Relaxed structures from a DFT study of SiH2(NMe2)2 adsorbed on fluorinated monoclinic HfO2(-111), with 18.3 F per nm²

They can include metastable forms and reference structures, such as a clean host or a free molecule. Learned potentials proposed many of the starting structures, and made any amorphous part.

A slab (C4F48H14Hf36N2O48Si), relaxed in r2SCAN+rVV10 with the first 48 atoms held:
153
Lattice="11.8704 0 0 -4.9449 11.0328 0 0 0 32" pbc="T T F"
F 9.338 1.95 5.002
F 3.736 5.632 5
F -1.868 9.308 5
F 0.893 5.012 5.549
F 6.496 1.331 5.55
F 7.156 8.689 5.55
F 2.478 2.905 5.79
F 8.741 6.584 5.793
F 3.136 10.257 5.793
F -0.059 2.375 5.91
F 6.208 6.051 5.912
F 0.603 9.726 5.913
F 7.902 3.656 6.112
F 2.297 7.333 6.113
F -3.308 11.009 6.113
F 10.588 0.273 6.436
F 4.982 3.952 6.436
F -0.624 7.63 6.437
O 4.238 0.622 6.831
Hf 9.644 2.478 6.787
O -1.368 4.301 6.831
Hf 4.039 6.155 6.787
O 4.898 7.978 6.832
Hf -1.566 9.832 6.787
Hf 6.326 0.195 7.047
Hf 0.721 3.875 7.045
Hf 6.986 7.552 7.046
Hf 3.796 2.488 7.232
Hf -1.809 6.166 7.234
Hf 4.457 9.844 7.234
F 8.348 0.873 7.5
F 2.743 4.551 7.499
F -2.862 8.229 7.502
Hf 0.484 0.349 7.714
Hf 6.749 4.027 7.713
Hf 1.143 7.705 7.713
F 1.806 2.053 7.871
O 5.873 2.157 7.941
F 8.072 5.729 7.873
O 0.267 5.835 7.941
F 2.467 9.407 7.875
O 6.533 9.512 7.942
O -0.677 2.062 8.205
O 5.588 5.74 8.205
O -0.017 9.419 8.206
O 8.494 3.226 8.455
O 2.889 6.904 8.455
O -2.716 10.583 8.455
O 3.809 2.922 9.157
O -1.793 6.598 9.166
O 4.462 10.28 9.204
O 6.588 0.149 9.474
O 1.019 3.864 9.466
O 7.258 7.592 9.498
O 0.226 0.252 9.812
O 6.462 3.954 9.802
O 0.874 7.607 9.813
Hf 5.534 1.957 10.062
Hf -0.095 5.631 10.073
Hf 6.125 9.364 10.143
O -1.367 4.077 10.226
O 4.203 0.411 10.258
Hf -0.301 2.297 10.279
Hf 5.983 6.007 10.303
O 4.853 7.791 10.265
Hf 0.379 9.665 10.283
O 9.653 1.684 10.549
Hf 8.518 3.466 10.515
Hf 2.924 7.14 10.509
Hf -2.668 10.825 10.492
O 4.044 5.354 10.577
O -1.576 9.039 10.561
Hf 2.755 3.794 10.695
Hf -2.873 7.472 10.701
Hf 8.347 0.152 10.807
O 1.754 1.848 11.021
O 8.005 5.549 10.971
O 2.411 9.188 11.03
O 7.272 1.914 11.14
O 1.638 5.553 11.322
O -3.96 9.292 11.379
O 4.411 2.788 11.61
O -1.177 6.499 11.607
O 5.151 10.284 11.739
O -0.312 2.397 12.389
O 6.07 6.4 12.352
O 0.431 10.046 12.362
O 9.084 3.915 12.527
O 2.633 0.009 12.648
O 3.3 7.333 12.594
F 6.37 3.898 12.824
O 2.411 3.611 12.876
O -3.195 7.308 12.859
F 0.81 7.416 12.869
O 3.003 10.907 12.967
Hf 1.506 1.775 13.095
Hf 7.769 5.415 13.098
Hf 2.184 9.061 13.108
F -0.076 4.861 13.32
F 0.221 0.018 13.397
F 5.777 1.434 13.373
Hf 4.513 3.329 13.501
Hf -1.146 6.908 13.535
F 6.268 8.714 13.566
Hf -3.493 9.271 13.633
Hf 1.96 5.604 13.72
O -1.449 8.827 13.833
Hf 5.003 10.723 13.759
Hf 10.393 3.266 13.936
O 4.049 5.198 13.928
Hf 4.918 7.029 14.016
Hf -0.622 10.681 13.964
O 9.381 1.567 14.191
F 3.406 1.762 14.316
F 3.968 9.026 14.307
F -2.387 5.557 14.445
F 0.423 2.279 14.713
F 8.023 3.529 14.725
F 6.657 5.898 14.712
F 0.943 9.369 14.698
Hf 7.303 1.63 14.908
F 2.61 7.139 14.866
F 0.163 6.535 14.995
F -2.513 10.64 15.03
F 5.641 3.031 15.203
F 1.844 4.511 15.27
F 8.127 8.338 15.274
F 5.427 0.53 15.499
F 5.86 10.481 15.464
F 3.06 10.994 15.623
F -1.336 3.746 15.794
F 5.049 7.323 15.89
H 10.065 1.486 16.791
H 8.528 4.013 17.003
H 6.758 4.124 16.951
N 7.516 2.137 17.127
C 7.602 3.608 17.406
H 5.437 2.114 17.573
H 6.245 0.541 17.747
Si 9.05 1.339 17.833
C 6.347 1.612 17.898
H -1.019 3.432 18.185
H 3.664 11.015 18.195
H 7.58 3.766 18.486
H 6.497 1.815 18.963
N 9.579 2.129 19.237
C -1.412 3.287 19.191
H 9.932 4.204 19.488
H -0.57 3.147 19.877
H 8.463 0.934 20.552
C 9.049 1.854 20.558
H 8.409 2.67 20.921
H 9.866 1.73 21.278

A slab (C4F48H14Hf36N2O48Si), relaxed in r2SCAN+rVV10 with the first 48 atoms held:
153
Lattice="11.8704 0 0 -4.9449 11.0328 0 0 0 32" pbc="T T F"
F 9.338 1.95 5.002
F 3.736 5.632 5
F -1.868 9.308 5
F 0.893 5.012 5.549
F 6.496 1.331 5.55
F 7.156 8.689 5.55
F 2.478 2.905 5.79
F 8.741 6.584 5.793
F 3.136 10.257 5.793
F -0.059 2.375 5.91
F 6.208 6.051 5.912
F 0.603 9.726 5.913
F 7.902 3.656 6.112
F 2.297 7.333 6.113
F -3.308 11.009 6.113
F 10.588 0.273 6.436
F 4.982 3.952 6.436
F -0.624 7.63 6.437
O 4.238 0.622 6.831
Hf 9.644 2.478 6.787
O -1.368 4.301 6.831
Hf 4.039 6.155 6.787
O 4.898 7.978 6.832
Hf -1.566 9.832 6.787
Hf 6.326 0.195 7.047
Hf 0.721 3.875 7.045
Hf 6.986 7.552 7.046
Hf 3.796 2.488 7.232
Hf -1.809 6.166 7.234
Hf 4.457 9.844 7.234
F 8.348 0.873 7.5
F 2.743 4.551 7.499
F -2.862 8.229 7.502
Hf 0.484 0.349 7.714
Hf 6.749 4.027 7.713
Hf 1.143 7.705 7.713
F 1.806 2.053 7.871
O 5.873 2.157 7.941
F 8.072 5.729 7.873
O 0.267 5.835 7.941
F 2.467 9.407 7.875
O 6.533 9.512 7.942
O -0.677 2.062 8.205
O 5.588 5.74 8.205
O -0.017 9.419 8.206
O 8.494 3.226 8.455
O 2.889 6.904 8.455
O -2.716 10.583 8.455
O 3.811 2.91 9.18
O -1.794 6.586 9.175
O 4.475 10.274 9.167
O 6.598 0.206 9.483
O 1.006 3.887 9.504
O 7.264 7.559 9.483
O 0.211 0.253 9.817
O 6.474 3.929 9.819
O 0.876 7.601 9.816
Hf 5.498 1.977 10.112
Hf -0.115 5.659 10.111
Hf 6.168 9.327 10.088
O 4.863 7.778 10.249
O 4.211 0.417 10.28
Hf -0.284 2.321 10.307
O -1.399 4.1 10.266
Hf 5.977 5.994 10.295
Hf 0.364 9.666 10.287
O 9.643 1.686 10.55
Hf 8.532 3.47 10.514
O 4.024 5.362 10.542
Hf 2.932 7.153 10.495
O -1.586 9.041 10.51
Hf -2.685 10.823 10.51
Hf 8.35 0.13 10.706
Hf 2.761 3.784 10.736
Hf -2.849 7.484 10.729
O 1.762 1.843 10.997
O 8.032 5.527 10.98
O 2.417 9.209 10.979
O 7.254 1.903 11.336
O -3.973 9.257 11.341
O 1.642 5.581 11.367
O 5.082 10.201 11.63
O 4.425 2.836 11.677
O -1.15 6.564 11.658
O 6.022 6.301 12.333
O 0.37 9.848 12.346
O -0.224 2.637 12.357
O 2.617 0.006 12.592
O 8.892 3.719 12.616
O 3.269 7.4 12.6
O 3.026 10.965 12.843
F 0.13 0.083 12.919
O 2.387 3.593 12.891
F 6.424 3.763 12.912
O -3.245 7.309 12.862
Hf 1.488 1.745 13.097
Hf 7.744 5.451 13.064
Hf 2.129 9.119 13.073
F 0.819 7.37 13.164
F 5.547 1.169 13.307
F 6.143 8.601 13.325
F -0.128 5.007 13.429
Hf 2.02 5.581 13.591
Hf 5.078 10.643 13.569
Hf 7.572 1.91 13.724
Hf 4.491 3.283 13.665
Hf -1.223 6.99 13.664
Hf -3.696 9.304 13.719
O 4.065 5.187 13.791
O 9.665 1.5 13.878
Hf 4.861 7.018 14.037
O -1.645 8.89 13.965
Hf -0.752 10.674 14.026
Hf -1.392 3.343 14.056
F 3.307 1.722 14.296
F -2.425 5.48 14.383
F 3.9 9.151 14.372
F 0.357 2.166 14.704
F 6.578 5.787 14.68
F 1.024 9.569 14.692
F 8.399 3.334 14.942
F 2.757 6.992 14.91
F -2.994 10.828 14.875
F 5.968 2.779 14.957
F 6.377 10.261 15.025
F 7.517 0.731 15.227
F 1.625 4.617 15.175
F 7.991 8.158 15.223
F -0.287 6.794 15.328
H 3.855 3.677 15.689
F 4.428 0.092 15.853
F -1.097 3.811 15.864
F 5.166 7.452 15.853
H 6.146 4.412 17.029
H 2.555 2.208 17.079
Si 3.53 3.31 17.181
H 7.071 2.938 17.321
H 1.055 5.684 17.384
H 0.84 3.953 17.62
C 6.254 3.559 17.703
N 5.024 2.793 17.779
H 3.371 6.664 17.764
N 2.806 4.632 17.951
C 1.365 4.83 17.994
H 5.93 0.927 18.105
H 4.624 5.593 18.407
C 3.553 5.793 18.404
H 4.223 1.007 18.542
C 5.158 1.567 18.547
H 6.55 3.943 18.688
H 1.053 5.012 19.029
H 3.256 6.054 19.426
H 5.432 1.777 19.588
